Relaxed crystal structures

K2FeF4 (I4/mmm), relaxed in HSE06:
{"group": "I4/mmm", "cell": {"a": 4.2, "c": 12.923}, "sites": [["K", "4e", 0, 0, 0.3578], ["Fe", "2a", 0, 0, 0], ["F", "4c", 0, 0.5, 0], ["F", "4e", 0, 0, 0.1553]]}

Rb7Fe2F11 (I4/mmm), relaxed in r2SCAN+U:
{"group": "I4/mmm", "cell": {"a": 4.16, "c": 44.107}, "sites": [["Rb", "2b", 0, 0, 0.5], ["Rb", "4e", 0, 0, 0.4085], ["Rb", "4e", 0, 0, 0.1559], ["Rb", "4e", 0, 0, 0.2815], ["Fe", "4e", 0, 0, 0.047], ["F", "2a", 0, 0, 0], ["F", "8g", 0, 0.5, 0.0466], ["F", "4e", 0, 0, 0.0929], ["F", "4e", 0, 0, 0.3443], ["F", "4e", 0, 0, 0.2185]]}

Rb7Fe2F11 (C2/c), relaxed in r2SCAN+U:
{"group": "C2/c", "cell": {"a": 5.834, "b": 44.505, "c": 5.834, "beta": 90.84}, "sites": [["Rb", "4e", 0, 0.0312, 0.25], ["Rb", "4e", 0, 0.1572, 0.25], ["Rb", "4e", 0, 0.25, 0.25], ["Rb", "4e", 0, 0.3428, 0.25], ["Rb", "4e", 0, 0.4686, 0.25], ["Rb", "4e", 0, 0.5933, 0.25], ["Rb", "4e", 0, 0.9061, 0.25], ["Fe", "4e", 0, 0.7025, 0.25], ["Fe", "4e", 0, 0.7972, 0.25], ["F", "4e", 0, 0.0936, 0.25], ["F", "4e", 0, 0.4063, 0.25], ["F", "4e", 0, 0.531, 0.25], ["F", "4e", 0, 0.6549, 0.25], ["F", "4e", 0, 0.7516, 0.25], ["F", "4e", 0, 0.8427, 0.25], ["F", "4e", 0, 0.9685, 0.25], ["F", "8f", 0.2432, 0.2969, 0.9932], ["F", "8f", 0.2496, 0.2028, 0.5003]]}

Rb7Fe2F11 (Cmmm), relaxed in r2SCAN+U:
{"group": "Cmmm", "cell": {"a": 4.173, "b": 46.555, "c": 3.969}, "sites": [["Rb", "2a", 0, 0, 0], ["Rb", "4j", 0, 0.44, 0.5], ["Rb", "4i", 0, 0.1198, 0], ["Rb", "4j", 0, 0.3191, 0.5], ["Fe", "4i", 0, 0.2249, 0], ["F", "2c", 0.5, 0, 0.5], ["F", "4i", 0, 0.06, 0], ["F", "4j", 0, 0.38, 0.5], ["F", "4i", 0, 0.1796, 0], ["F", "4j", 0, 0.2232, 0.5], ["F", "4i", 0, 0.2714, 0]]}

K7Fe2F11 (Cmmm), relaxed in r2SCAN+U:
{"group": "Cmmm", "cell": {"a": 4.043, "b": 44.383, "c": 3.903}, "sites": [["K", "2a", 0, 0, 0], ["K", "4j", 0, 0.4411, 0.5], ["K", "4i", 0, 0.1172, 0], ["K", "4j", 0, 0.3221, 0.5], ["Fe", "4i", 0, 0.2228, 0], ["F", "2c", 0.5, 0, 0.5], ["F", "4i", 0, 0.0586, 0], ["F", "4j", 0, 0.3821, 0.5], ["F", "4i", 0, 0.175, 0], ["F", "4j", 0, 0.2197, 0.5], ["F", "4i", 0, 0.2723, 0]]}

Tl7Fe2F11 (Amm2), relaxed in r2SCAN+U:
{"group": "Amm2", "cell": {"a": 4.011, "b": 42.496, "c": 4.35}, "sites": [["Tl", "2a", 0, 0, 0.98], ["Tl", "4e", 0.5, 0.4427, 1.0638], ["Tl", "4d", 0, 0.1142, 0.9827], ["Tl", "4e", 0.5, 0.3261, 1.0726], ["Fe", "4d", 0, 0.223, 0.1161], ["F", "2b", 0.5, 0, 0.3269], ["F", "4d", 0, 0.0572, 0.2171], ["F", "4e", 0.5, 0.3856, -0.1705], ["F", "4d", 0, 0.1742, 0.1727], ["F", "4e", 0.5, 0.2206, 0.1262], ["F", "4d", 0, 0.2729, 0.1187]]}

Tl7Fe2F11 (C2/m), relaxed in r2SCAN+U:
{"group": "I2/m", "cell": {"a": 4.276, "b": 4.236, "c": 40.261, "beta": 93.08}, "sites": [["Tl", "2c", 0.5, 0.5, 0], ["Tl", "4i", 0.9972, 0, 0.6001], ["Tl", "4i", 0.9159, 0, 0.1629], ["Tl", "4i", 0.0316, 0, 0.7206], ["Fe", "4i", 0.0229, 0, 0.0506], ["F", "2a", 0, 0, 0], ["F", "4i", 0.5271, 0, 0.0503], ["F", "4i", 0.5316, 0, 0.5508], ["F", "4i", 0.0846, 0, 0.0998], ["F", "4i", 0.7411, 0, 0.6625], ["F", "4i", 0.2063, 0, 0.2209]]}

Tl7Fe2F11 (Imm2), relaxed in r2SCAN+U:
{"group": "Imm2", "cell": {"a": 4.224, "b": 41.072, "c": 4.255}, "sites": [["Tl", "2b", 0, 0.5, 0.95], ["Tl", "4d", 0, 0.0571, 0.8603], ["Tl", "4d", 0, 0.3819, 0.9719], ["Tl", "4d", 0, 0.2851, 0.0296], ["Fe", "4d", 0, 0.1676, 0.0276], ["F", "2a", 0, 0, 0.1214], ["F", "4d", 0, 0.4428, 0.6889], ["F", "4d", 0, 0.1189, 0.0621], ["F", "4d", 0, 0.1676, 0.5313], ["F", "4d", 0, 0.3331, 0.5375], ["F", "4d", 0, 0.2159, 1.0312]]}
